Relaxed structures from a DFT study of an adlayer of Cp on Al/Ir-terminated IrAl(110)

They can include metastable forms and reference structures, such as a clean host or a free molecule. Learned potentials proposed many of the starting structures, and made any amorphous part.

A slab (Al56C30H30Ir56), relaxed in rev-vdW-DF2 with the first 56 atoms held:
172
Lattice="14.7277 0 0 -4.9092 12.1497 0 0 0 25" pbc="T T F"
Al 3.682 0 6
Al 11.046 0 6
Ir 1.227 0.868 6
Ir 8.591 0.868 6
Al 6.137 1.736 6
Al 13.5 1.736 6
Ir 3.682 2.603 6
Ir 11.046 2.603 6
Al 1.227 3.471 6
Al 8.591 3.471 6
Ir -1.227 4.339 6
Ir 6.137 4.339 6
Al 3.682 5.207 6
Al 11.046 5.207 6
Ir 1.227 6.075 6
Ir 8.591 6.075 6
Al -1.227 6.943 6
Al 6.137 6.943 6
Ir 3.682 7.811 6
Ir 11.046 7.811 6
Al 1.227 8.678 6
Al 8.591 8.678 6
Ir -1.227 9.546 6
Ir 6.137 9.546 6
Al -3.682 10.414 6
Al 3.682 10.414 6
Ir 1.227 11.282 6
Ir 8.591 11.282 6
Al 0 0 8.126
Al 7.364 0 8.126
Ir 4.909 0.868 8.126
Ir 12.273 0.868 8.126
Al 2.455 1.736 8.126
Al 9.819 1.736 8.126
Ir 0 2.603 8.126
Ir 7.364 2.603 8.126
Al 4.909 3.471 8.126
Al 12.273 3.471 8.126
Ir 2.455 4.339 8.126
Ir 9.819 4.339 8.126
Al 0 5.207 8.126
Al 7.364 5.207 8.126
Ir -2.455 6.075 8.126
Ir 4.909 6.075 8.126
Al 2.455 6.943 8.126
Al 9.819 6.943 8.126
Ir 0 7.811 8.126
Ir 7.364 7.811 8.126
Al -2.455 8.678 8.126
Al 4.909 8.678 8.126
Ir 2.455 9.546 8.126
Ir 9.819 9.546 8.126
Al 0 10.414 8.126
Al 7.364 10.414 8.126
Ir -2.455 11.282 8.126
Ir 4.909 11.282 8.126
Al 11.036 0.012 10.236
Ir 8.602 0.841 10.229
Ir 3.665 2.598 10.246
Ir 11.069 2.587 10.182
Al 8.592 3.476 10.2
Ir -1.219 4.338 10.227
Ir 6.11 4.369 10.184
Ir 1.248 6.077 10.245
Ir 8.576 6.119 10.239
Ir 3.677 7.808 10.244
Ir -1.229 9.548 10.199
Ir 6.133 9.55 10.195
Ir 1.233 11.287 10.247
Ir 8.59 11.275 10.185
Al 3.67 0.001 10.263
Ir 1.225 0.869 10.25
Al 6.144 1.737 10.27
Al 13.506 1.743 10.257
Al 1.229 3.453 10.309
Al 3.673 5.211 10.274
Al 11.047 5.209 10.287
Al -1.218 6.948 10.264
Al 6.135 6.941 10.254
Ir 11.029 7.797 10.272
Al 1.252 8.683 10.3
Al 8.589 8.669 10.279
Al -3.695 10.393 10.259
Al 3.678 10.428 10.271
Ir 7.409 2.682 12.23
Ir 9.771 4.29 12.233
Ir 12.257 0.894 12.307
Al 4.972 3.429 12.329
Al 0.039 5.156 12.31
Al 4.93 8.655 12.307
Al 0.029 10.377 12.343
Al 7.328 10.473 12.3
Ir -2.479 11.27 12.349
Ir 4.935 11.308 12.346
Al 9.813 12.111 12.301
Ir 4.823 0.847 12.358
Al 9.817 1.76 12.419
Ir -0.13 2.584 12.432
Al 12.168 3.503 12.422
Ir 2.49 4.397 12.395
Al 7.379 5.215 12.4
Ir 4.922 6.036 12.365
Ir -2.371 6.125 12.412
Ir 7.335 7.844 12.373
Ir -0.051 7.868 12.352
Al -2.485 8.716 12.363
Ir 9.712 9.548 12.402
Ir 2.556 9.631 12.412
Al 7.305 0.17 12.584
Al 2.357 1.836 12.648
Al 9.888 6.799 12.628
Al 2.402 7.077 12.658
C -1.033 6.019 14.224
C 14.105 1.332 14.327
C -1.521 11.07 14.32
C -0.307 11.935 14.321
C 3.506 4.254 14.379
H -0.554 5.046 14.407
C 4.77 5.056 14.362
C 7.996 7.314 14.45
C 7.498 8.666 14.404
C 8.684 9.585 14.412
C 3.671 9.657 14.412
C 4.812 10.62 14.4
C -2.666 11.932 14.448
C 4.25 11.944 14.434
C 12.652 1.018 14.463
C 4.162 1.153 14.458
C 2.406 5.181 14.491
C 4.396 6.451 14.451
C -0.218 7.245 14.489
C 9.866 8.754 14.473
C 2.453 10.424 14.495
H 0.108 0.564 14.583
C 2.666 1.211 14.59
C 2.91 6.583 14.596
C 9.475 7.311 14.555
C 2.777 11.887 14.556
C -0.414 2.696 14.744
H -1.498 10.071 14.745
H 9.719 0.64 14.837
H 5.687 4.651 14.801
C -2.36 6.257 14.751
H 0.809 7.092 14.812
H 0.595 11.609 14.82
H 12.385 0.043 14.889
H 3.469 3.295 14.878
H 7.41 6.507 14.897
H 5.073 7.164 14.927
H 3.751 8.695 14.908
H 6.578 8.933 14.916
H 10.775 9.119 14.947
H 5.742 10.406 14.92
H 8.635 10.554 14.915
H 4.812 1.867 14.968
H 1.487 4.893 15.002
H 11.65 5.468 14.966
H 1.587 9.994 15.001
H -3.553 11.54 14.952
C 12.089 2.189 15.143
H 0.554 3.053 15.093
H 7.235 0.357 15.339
C 13.051 3.145 15.321
H 11.047 2.288 15.449
H 9.896 6.706 15.363
C -1.03 8.02 15.421
H 2.276 1.734 15.475
H 2.572 7.13 15.49
C -2.267 7.457 15.565
H 12.907 4.092 15.83
H -0.653 8.877 15.98
H -3.051 7.802 16.235

A slab (Al56C30H30Ir56), relaxed in rev-vdW-DF2 with the first 56 atoms held:
172
Lattice="14.7277 0 0 -4.9092 12.1497 0 0 0 25" pbc="T T F"
Al 3.682 0 6
Al 11.046 0 6
Ir 1.227 0.868 6
Ir 8.591 0.868 6
Al 6.137 1.736 6
Al 13.5 1.736 6
Ir 3.682 2.603 6
Ir 11.046 2.603 6
Al 1.227 3.471 6
Al 8.591 3.471 6
Ir -1.227 4.339 6
Ir 6.137 4.339 6
Al 3.682 5.207 6
Al 11.046 5.207 6
Ir 1.227 6.075 6
Ir 8.591 6.075 6
Al -1.227 6.943 6
Al 6.137 6.943 6
Ir 3.682 7.811 6
Ir 11.046 7.811 6
Al 1.227 8.678 6
Al 8.591 8.678 6
Ir -1.227 9.546 6
Ir 6.137 9.546 6
Al -3.682 10.414 6
Al 3.682 10.414 6
Ir 1.227 11.282 6
Ir 8.591 11.282 6
Al 0 0 8.126
Al 7.364 0 8.126
Ir 4.909 0.868 8.126
Ir 12.273 0.868 8.126
Al 2.455 1.736 8.126
Al 9.819 1.736 8.126
Ir 0 2.603 8.126
Ir 7.364 2.603 8.126
Al 4.909 3.471 8.126
Al 12.273 3.471 8.126
Ir 2.455 4.339 8.126
Ir 9.819 4.339 8.126
Al 0 5.207 8.126
Al 7.364 5.207 8.126
Ir -2.455 6.075 8.126
Ir 4.909 6.075 8.126
Al 2.455 6.943 8.126
Al 9.819 6.943 8.126
Ir 0 7.811 8.126
Ir 7.364 7.811 8.126
Al -2.455 8.678 8.126
Al 4.909 8.678 8.126
Ir 2.455 9.546 8.126
Ir 9.819 9.546 8.126
Al 0 10.414 8.126
Al 7.364 10.414 8.126
Ir -2.455 11.282 8.126
Ir 4.909 11.282 8.126
Ir 8.605 0.836 10.232
Ir 1.229 0.87 10.233
Ir 3.67 2.597 10.244
Ir 11.077 2.568 10.21
Al 8.594 3.472 10.203
Ir -1.233 4.35 10.2
Ir 6.112 4.365 10.184
Ir 1.247 6.082 10.243
Ir 8.579 6.113 10.237
Al 6.134 6.936 10.248
Ir 3.678 7.808 10.237
Ir -1.234 9.55 10.202
Ir 6.133 9.552 10.197
Ir 1.231 11.285 10.246
Ir 8.587 11.281 10.198
Al 3.663 0 10.264
Al 11.05 0.011 10.257
Al 6.144 1.731 10.274
Al 13.502 1.74 10.255
Al 1.238 3.466 10.291
Al 3.676 5.212 10.272
Al 11.047 5.208 10.289
Al -1.22 6.949 10.265
Ir 11.03 7.797 10.272
Al 1.249 8.683 10.297
Al 8.589 8.665 10.278
Al -3.701 10.393 10.26
Al 3.678 10.427 10.269
Ir 7.409 2.675 12.231
Ir 9.784 4.28 12.236
Ir -0.105 2.62 12.346
Al 4.971 3.421 12.329
Al 0.037 5.148 12.297
Al 4.928 8.646 12.303
Al 0.024 10.379 12.345
Al 7.321 10.45 12.308
Ir -2.507 11.286 12.348
Al 9.82 12.115 12.299
Ir 4.813 0.826 12.364
Ir 12.3 0.879 12.404
Al 9.816 1.756 12.429
Al 12.2 3.518 12.427
Ir 2.5 4.399 12.389
Al 7.382 5.202 12.396
Ir 4.921 6.04 12.358
Ir -2.369 6.129 12.418
Ir 7.33 7.821 12.361
Ir -0.054 7.878 12.352
Al -2.491 8.724 12.368
Ir 9.704 9.53 12.407
Ir 2.553 9.613 12.403
Ir 4.926 11.304 12.354
Al 7.296 0.161 12.577
Al 9.889 6.794 12.636
Al 2.336 1.845 12.653
Al 2.4 7.063 12.668
C -0.999 6.036 14.22
C 13.566 0.918 14.31
C -1.648 11.081 14.342
C -0.383 11.871 14.33
C 3.551 4.241 14.362
H -0.479 5.077 14.375
C 4.795 5.068 14.351
C 4.389 6.452 14.448
C 7.974 7.279 14.445
C 7.458 8.625 14.392
C 3.636 9.641 14.412
C 8.63 9.558 14.402
C 4.761 10.623 14.414
H 14.132 0.009 14.543
C 4.177 1.117 14.463
C -0.51 2.238 14.522
C 2.425 5.137 14.49
C -0.22 7.278 14.49
C 9.827 8.743 14.478
C 2.403 10.385 14.487
C 4.168 11.935 14.454
C -2.735 12.019 14.457
C 2.69 1.26 14.594
C 2.9 6.551 14.605
C 9.452 7.295 14.563
C 2.701 11.849 14.557
C 12.167 1.027 14.651
H 9.6 0.656 14.849
H 3.542 3.273 14.845
H 5.718 4.678 14.79
C -2.33 6.219 14.758
H 0.811 7.151 14.813
H -1.682 10.087 14.778
H 0.502 11.489 14.823
H 7.394 6.464 14.885
H 5.053 7.177 14.925
H 3.729 8.677 14.902
H 6.532 8.889 14.896
H 5.689 10.411 14.942
H 8.55 10.512 14.93
H -3.672 11.719 14.929
H 11.584 0.169 14.982
H 4.866 1.792 14.975
H 0.484 2.238 14.975
H 1.52 4.808 15.004
H 11.716 5.401 14.986
H 10.722 9.12 14.971
H 1.54 9.932 14.979
C 11.992 2.348 15.247
C 13.175 3.031 15.195
H 7.132 0.323 15.321
H 9.879 6.693 15.371
C -1.059 8.032 15.417
H 2.332 1.81 15.476
H 2.565 7.079 15.512
H 11.051 2.726 15.649
H -1.398 4.014 15.628
C -2.276 7.427 15.566
H -0.713 8.907 15.968
H -3.073 7.75 16.231

A slab (Al56C30H30Ir56), relaxed in rev-vdW-DF2 with the first 56 atoms held:
172
Lattice="14.7277 0 0 -4.9092 12.1497 0 0 0 25" pbc="T T F"
Al 3.682 0 6
Al 11.046 0 6
Ir 1.227 0.868 6
Ir 8.591 0.868 6
Al 6.137 1.736 6
Al 13.5 1.736 6
Ir 3.682 2.603 6
Ir 11.046 2.603 6
Al 1.227 3.471 6
Al 8.591 3.471 6
Ir -1.227 4.339 6
Ir 6.137 4.339 6
Al 3.682 5.207 6
Al 11.046 5.207 6
Ir 1.227 6.075 6
Ir 8.591 6.075 6
Al -1.227 6.943 6
Al 6.137 6.943 6
Ir 3.682 7.811 6
Ir 11.046 7.811 6
Al 1.227 8.678 6
Al 8.591 8.678 6
Ir -1.227 9.546 6
Ir 6.137 9.546 6
Al -3.682 10.414 6
Al 3.682 10.414 6
Ir 1.227 11.282 6
Ir 8.591 11.282 6
Al 0 0 8.126
Al 7.364 0 8.126
Ir 4.909 0.868 8.126
Ir 12.273 0.868 8.126
Al 2.455 1.736 8.126
Al 9.819 1.736 8.126
Ir 0 2.603 8.126
Ir 7.364 2.603 8.126
Al 4.909 3.471 8.126
Al 12.273 3.471 8.126
Ir 2.455 4.339 8.126
Ir 9.819 4.339 8.126
Al 0 5.207 8.126
Al 7.364 5.207 8.126
Ir -2.455 6.075 8.126
Ir 4.909 6.075 8.126
Al 2.455 6.943 8.126
Al 9.819 6.943 8.126
Ir 0 7.811 8.126
Ir 7.364 7.811 8.126
Al -2.455 8.678 8.126
Al 4.909 8.678 8.126
Ir 2.455 9.546 8.126
Ir 9.819 9.546 8.126
Al 0 10.414 8.126
Al 7.364 10.414 8.126
Ir -2.455 11.282 8.126
Ir 4.909 11.282 8.126
Ir 8.605 0.831 10.228
Ir 3.669 2.592 10.248
Ir 11.063 2.586 10.177
Al 8.588 3.472 10.199
Ir -1.227 4.344 10.226
Ir 6.113 4.363 10.184
Ir 1.245 6.072 10.244
Ir 8.58 6.116 10.235
Al 6.139 6.937 10.248
Ir 3.682 7.801 10.239
Ir 11.029 7.809 10.249
Ir -1.227 9.548 10.196
Ir 6.139 9.549 10.204
Ir 1.239 11.277 10.24
Ir 8.589 11.283 10.197
Al 3.668 0 10.266
Al 11.047 0.01 10.251
Ir 1.226 0.88 10.275
Al 6.144 1.725 10.272
Al 13.504 1.739 10.27
Al 1.223 3.462 10.324
Al 3.676 5.211 10.272
Al 11.037 5.222 10.275
Al -1.213 6.945 10.256
Al 1.262 8.671 10.297
Al 8.59 8.675 10.277
Al -3.707 10.41 10.258
Al 3.683 10.419 10.274
Ir 7.408 2.664 12.228
Ir 9.78 4.273 12.228
Ir 12.297 0.847 12.34
Al 4.976 3.408 12.33
Al 12.192 3.53 12.315
Ir -0.011 7.803 12.348
Al 4.936 8.639 12.305
Al -2.497 8.707 12.288
Al 0.046 10.359 12.32
Al 7.339 10.474 12.333
Ir -2.473 11.245 12.343
Ir 4.838 0.807 12.364
Al 9.819 1.746 12.394
Ir -0.112 2.55 12.447
Ir 2.519 4.389 12.392
Al 0.068 5.185 12.383
Al 7.385 5.196 12.391
Ir 4.937 6.043 12.355
Ir -2.345 6.084 12.388
Ir 7.352 7.823 12.362
Ir 9.723 9.534 12.409
Ir 2.561 9.6 12.412
Ir 4.933 11.3 12.354
Al 9.801 12.108 12.381
Al 7.314 0.15 12.591
Al 9.872 6.784 12.603
Al 2.353 1.822 12.655
Al 2.385 7.047 12.733
C 13.23 2.727 14.236
C -2.034 7.332 14.25
C 4.855 5.056 14.341
C -1.601 11.036 14.34
C -0.342 11.839 14.331
H 12.827 3.733 14.408
C 3.616 4.22 14.354
C 8.045 7.27 14.435
C 7.485 8.599 14.399
C 3.683 9.626 14.412
C 8.628 9.562 14.401
C 4.815 10.6 14.407
C 4.237 11.918 14.447
C -2.698 11.971 14.429
C 4.208 1.081 14.464
C 12.308 1.569 14.452
C 2.491 5.114 14.5
C 4.443 6.437 14.458
C -0.603 7.691 14.512
H -2.792 8.091 14.462
C 9.847 8.795 14.483
C 2.456 10.378 14.495
C 2.721 1.216 14.577
C 2.958 6.528 14.63
C 9.53 7.327 14.552
C 2.763 11.844 14.563
C -2.244 5.979 14.721
H 11.29 1.845 14.758
C -0.215 2.375 14.799
H 3.609 3.25 14.833
H 5.786 4.666 14.765
H -1.631 10.062 14.83
H 0.551 11.465 14.815
H 9.691 0.621 14.854
H 7.496 6.433 14.873
H 5.11 7.162 14.928
H -0.394 8.695 14.894
H 3.772 8.662 14.903
H 6.557 8.831 14.918
H 5.752 10.39 14.916
H 8.542 10.55 14.852
H -3.647 11.67 14.869
H 4.891 1.757 14.982
H 1.585 4.786 15.004
H 11.505 5.566 14.953
H 10.691 9.223 15.03
H 1.603 9.934 15.011
H 0.539 3.108 15.077
H 7.209 0.306 15.346
C 13.033 0.697 15.373
H 2.341 1.772 15.445
C -0.119 6.607 15.361
H 9.955 6.769 15.395
C -1.052 5.617 15.47
H 2.619 7.073 15.521
C -0.42 1.157 15.567
H 0.835 6.623 15.876
H 7.672 11.984 15.865
H -0.945 4.709 16.062
H 0.327 0.713 16.223

A slab (Al56C30H30Ir56), relaxed in rev-vdW-DF2 with the first 56 atoms held:
172
Lattice="14.7277 0 0 -4.9092 12.1497 0 0 0 25" pbc="T T F"
Al 3.682 0 6
Al 11.046 0 6
Ir 1.227 0.868 6
Ir 8.591 0.868 6
Al 6.137 1.736 6
Al 13.5 1.736 6
Ir 3.682 2.603 6
Ir 11.046 2.603 6
Al 1.227 3.471 6
Al 8.591 3.471 6
Ir -1.227 4.339 6
Ir 6.137 4.339 6
Al 3.682 5.207 6
Al 11.046 5.207 6
Ir 1.227 6.075 6
Ir 8.591 6.075 6
Al -1.227 6.943 6
Al 6.137 6.943 6
Ir 3.682 7.811 6
Ir 11.046 7.811 6
Al 1.227 8.678 6
Al 8.591 8.678 6
Ir -1.227 9.546 6
Ir 6.137 9.546 6
Al -3.682 10.414 6
Al 3.682 10.414 6
Ir 1.227 11.282 6
Ir 8.591 11.282 6
Al 0 0 8.126
Al 7.364 0 8.126
Ir 4.909 0.868 8.126
Ir 12.273 0.868 8.126
Al 2.455 1.736 8.126
Al 9.819 1.736 8.126
Ir 0 2.603 8.126
Ir 7.364 2.603 8.126
Al 4.909 3.471 8.126
Al 12.273 3.471 8.126
Ir 2.455 4.339 8.126
Ir 9.819 4.339 8.126
Al 0 5.207 8.126
Al 7.364 5.207 8.126
Ir -2.455 6.075 8.126
Ir 4.909 6.075 8.126
Al 2.455 6.943 8.126
Al 9.819 6.943 8.126
Ir 0 7.811 8.126
Ir 7.364 7.811 8.126
Al -2.455 8.678 8.126
Al 4.909 8.678 8.126
Ir 2.455 9.546 8.126
Ir 9.819 9.546 8.126
Al 0 10.414 8.126
Al 7.364 10.414 8.126
Ir -2.455 11.282 8.126
Ir 4.909 11.282 8.126
Ir 1.239 0.829 10.23
Ir 8.596 0.867 10.244
Ir 3.72 2.576 10.232
Ir 11.036 2.592 10.245
Al 1.227 3.466 10.191
Ir -1.253 4.363 10.181
Ir 1.212 6.121 10.227
Ir 8.61 6.077 10.239
Al -1.231 6.935 10.242
Al 6.151 6.944 10.249
Ir 3.659 7.816 10.25
Ir 11.047 7.804 10.233
Ir -1.229 9.551 10.201
Ir 6.131 9.552 10.2
Ir 1.224 11.278 10.2
Ir 8.601 11.279 10.237
Al 3.683 0.012 10.252
Al 6.135 1.744 10.267
Al 13.508 1.726 10.268
Al 8.6 3.469 10.295
Ir 6.132 4.34 10.255
Al 3.687 5.213 10.29
Al 11.039 5.212 10.27
Al 1.225 8.674 10.278
Al 8.627 8.674 10.286
Al -3.681 10.421 10.27
Al 3.655 10.406 10.256
Al 6.119 12.148 10.263
Ir 0.034 2.662 12.226
Ir 2.379 4.291 12.21
Al 12.34 3.413 12.329
Ir 7.377 7.812 12.334
Al -2.438 8.638 12.304
Al 4.85 8.729 12.282
Al 7.412 10.366 12.308
Al -0.045 10.461 12.315
Al 2.457 12.114 12.322
Ir 12.198 0.806 12.359
Ir 4.945 0.862 12.377
Al 2.446 1.753 12.393
Ir 7.3 2.581 12.367
Ir 9.881 4.39 12.385
Al 0.003 5.195 12.385
Al 7.42 5.191 12.372
Ir -2.439 6.043 12.355
Ir 5.026 6.139 12.382
Ir -0.034 7.815 12.35
Ir 2.328 9.541 12.432
Ir 9.924 9.592 12.4
Ir -2.441 11.302 12.36
Ir 4.875 11.257 12.357
Al -0.055 0.149 12.59
Al 9.743 1.834 12.646
Al 4.793 3.592 12.584
Al 2.5 6.79 12.578
Al 9.749 7.038 12.728
C 5.373 7.482 14.205
C 12.193 5.052 14.343
C 5.758 11.042 14.346
C 7.023 11.834 14.321
C 5.832 0.822 14.395
C 4.67 1.675 14.449
C 7.031 1.709 14.387
C 6.557 3.067 14.437
C 10.951 4.221 14.353
C 0.633 7.218 14.408
H 4.638 8.277 14.388
C 0.07 8.547 14.392
C 1.213 9.508 14.409
C -3.693 9.607 14.405
C -2.575 10.598 14.413
C 11.587 1.081 14.453
C 5.074 3.094 14.541
C 9.828 5.118 14.5
C 11.786 6.433 14.461
C 2.118 7.276 14.533
C 6.806 7.803 14.501
C 2.436 8.744 14.483
C 9.792 10.337 14.482
C -3.185 11.901 14.451
C 4.671 11.981 14.452
C 10.101 1.228 14.584
C 10.301 6.528 14.631
C -4.653 11.805 14.559
C 5.103 6.169 14.749
H 10.945 3.25 14.831
H -1.606 4.658 14.767
H 0.086 6.373 14.835
H 7.046 8.82 14.823
H 5.725 10.073 14.843
H 7.913 11.45 14.802
H 2.221 0.623 14.866
H 3.756 1.345 14.933
H 7.935 1.425 14.91
H 7.17 3.85 14.872
H 4.109 5.777 14.925
H -2.272 7.153 14.933
H 11.136 8.642 14.889
H -0.858 8.778 14.911
H -1.641 10.4 14.936
H 3.734 11.675 14.922
H 0.953 12.03 14.937
H 12.276 1.753 14.97
H 8.92 4.792 15.006
H 8.945 9.876 14.995
H 1.117 10.445 14.954
H 3.265 9.156 15.065
H 14.517 0.259 15.346
H 4.601 3.701 15.316
H 2.53 6.715 15.379
C 7.217 6.769 15.444
H 9.754 1.779 15.472
H 9.958 7.078 15.517
C 6.231 5.835 15.589
H 8.15 6.784 15.997
H 6.252 4.99 16.274

A slab (Al56C35H35Ir56), relaxed in rev-vdW-DF2 with the first 56 atoms held:
182
Lattice="14.7277 0 0 -4.9092 12.1497 0 0 0 25" pbc="T T F"
Al 3.682 0 6
Al 11.046 0 6
Ir 1.227 0.868 6
Ir 8.591 0.868 6
Al 6.137 1.736 6
Al 13.5 1.736 6
Ir 3.682 2.603 6
Ir 11.046 2.603 6
Al 1.227 3.471 6
Al 8.591 3.471 6
Ir -1.227 4.339 6
Ir 6.137 4.339 6
Al 3.682 5.207 6
Al 11.046 5.207 6
Ir 1.227 6.075 6
Ir 8.591 6.075 6
Al -1.227 6.943 6
Al 6.137 6.943 6
Ir 3.682 7.811 6
Ir 11.046 7.811 6
Al 1.227 8.678 6
Al 8.591 8.678 6
Ir -1.227 9.546 6
Ir 6.137 9.546 6
Al -3.682 10.414 6
Al 3.682 10.414 6
Ir 1.227 11.282 6
Ir 8.591 11.282 6
Al 0 0 8.126
Al 7.364 0 8.126
Ir 4.909 0.868 8.126
Ir 12.273 0.868 8.126
Al 2.455 1.736 8.126
Al 9.819 1.736 8.126
Ir 0 2.603 8.126
Ir 7.364 2.603 8.126
Al 4.909 3.471 8.126
Al 12.273 3.471 8.126
Ir 2.455 4.339 8.126
Ir 9.819 4.339 8.126
Al 0 5.207 8.126
Al 7.364 5.207 8.126
Ir -2.455 6.075 8.126
Ir 4.909 6.075 8.126
Al 2.455 6.943 8.126
Al 9.819 6.943 8.126
Ir 0 7.811 8.126
Ir 7.364 7.811 8.126
Al -2.455 8.678 8.126
Al 4.909 8.678 8.126
Ir 2.455 9.546 8.126
Ir 9.819 9.546 8.126
Al 0 10.414 8.126
Al 7.364 10.414 8.126
Ir -2.455 11.282 8.126
Ir 4.909 11.282 8.126
Ir 1.227 0.88 10.245
Ir 8.596 0.852 10.211
Ir 3.667 2.623 10.232
Ir 11.038 2.614 10.225
Ir -1.215 4.325 10.223
Ir 6.142 4.336 10.203
Ir 1.231 6.069 10.249
Ir 8.593 6.074 10.242
Ir 3.685 7.805 10.204
Ir 11.05 7.805 10.207
Ir -1.231 9.546 10.24
Ir 6.14 9.544 10.236
Ir 1.225 11.278 10.201
Ir 8.596 11.281 10.2
Al 3.681 0.002 10.27
Al 6.141 1.739 10.262
Al 13.502 1.734 10.264
Al 1.224 3.476 10.32
Al 8.595 3.47 10.273
Al 3.685 5.204 10.271
Al 11.037 5.202 10.285
Al -1.224 6.938 10.272
Al 6.157 6.954 10.275
Al 1.21 8.669 10.276
Al 8.599 8.676 10.266
Al -3.665 10.431 10.278
Al 3.679 10.406 10.265
Al 6.114 12.133 10.267
Al 7.33 0.036 12.338
Ir 4.924 0.821 12.335
Ir 12.283 0.815 12.317
Al 12.242 3.516 12.341
Al 7.346 5.234 12.344
Ir 4.953 6.024 12.339
Al 2.438 6.986 12.342
Al -2.484 8.717 12.349
Ir 2.491 9.505 12.341
Ir 9.843 9.505 12.341
Al 7.345 10.446 12.339
Al 9.846 1.662 12.37
Al 2.428 1.781 12.357
Ir 7.432 2.579 12.36
Al 4.991 3.415 12.383
Ir 9.794 4.269 12.447
Al 0.032 5.13 12.413
Ir -2.401 6.057 12.359
Al 9.898 6.902 12.401
Ir -0.043 7.748 12.438
Ir 7.462 7.835 12.437
Al 4.933 8.597 12.385
Al 0.066 10.379 12.392
Ir 4.852 11.191 12.433
Ir -2.369 11.315 12.438
Al 9.83 12.066 12.389
Ir -0.068 2.516 12.457
Ir 2.558 4.351 12.471
C 2.908 0.402 14.316
C 13.248 2.485 14.307
C 8.454 4.286 14.296
C 3.034 5.678 14.303
C -1.312 7.755 14.32
C 7.872 9.058 14.318
C 3.566 11.235 14.309
H 8.024 0.063 14.515
C 4.341 0.8 14.461
C 12.45 1.246 14.461
C 7.74 2.998 14.545
H 12.766 3.446 14.522
H 7.91 5.223 14.49
C 4.478 5.989 14.487
C -2.061 6.478 14.525
H 2.298 6.47 14.5
H -1.824 8.7 14.542
C 9.314 9.414 14.48
H 7.111 9.813 14.549
C 2.735 10.009 14.481
H 2.131 1.137 14.564
C 0.058 7.54 14.739
C 7.706 7.686 14.746
H 11.423 1.359 14.805
H 4.546 1.806 14.823
C -0.135 2.205 14.758
C 9.823 4.135 14.751
C 2.806 4.34 14.794
H 4.724 6.991 14.842
C 4.907 10.93 14.755
C -2.117 11.175 14.751
H 6.714 3.052 14.916
H 11.658 6.563 14.931
H 1.725 10.15 14.867
H 9.54 10.404 14.874
H 10.466 4.971 15.015
H 0.728 8.347 15.03
H 0.516 2.986 15.138
H 1.83 4.01 15.13
H 6.751 7.274 15.069
H -3.057 10.732 15.078
H 5.613 11.694 15.078
C 13.309 0.338 15.211
C 9.889 8.288 15.21
C 3.588 9.091 15.228
C 0.047 11.854 15.198
C 4.993 4.885 15.294
C -1.134 5.638 15.29
C -0.173 0.882 15.377
C 8.673 2.229 15.373
C 0.083 6.247 15.411
C 8.966 7.29 15.367
C 4.844 9.614 15.384
C -0.84 10.823 15.364
C 9.865 2.889 15.496
C 4.022 3.94 15.486
H 3.241 8.14 15.629
H 10.905 8.286 15.602
H 8.064 11.529 15.602
H 1.068 11.893 15.576
H 5.995 4.863 15.722
H -1.398 4.694 15.762
H 0.658 0.421 15.909
H 8.424 1.305 15.892
H 9.121 6.357 15.903
H 5.666 9.14 15.918
H -0.642 9.89 15.889
H 0.93 5.856 15.97
H 10.703 2.586 16.122
H 4.104 3.056 16.115
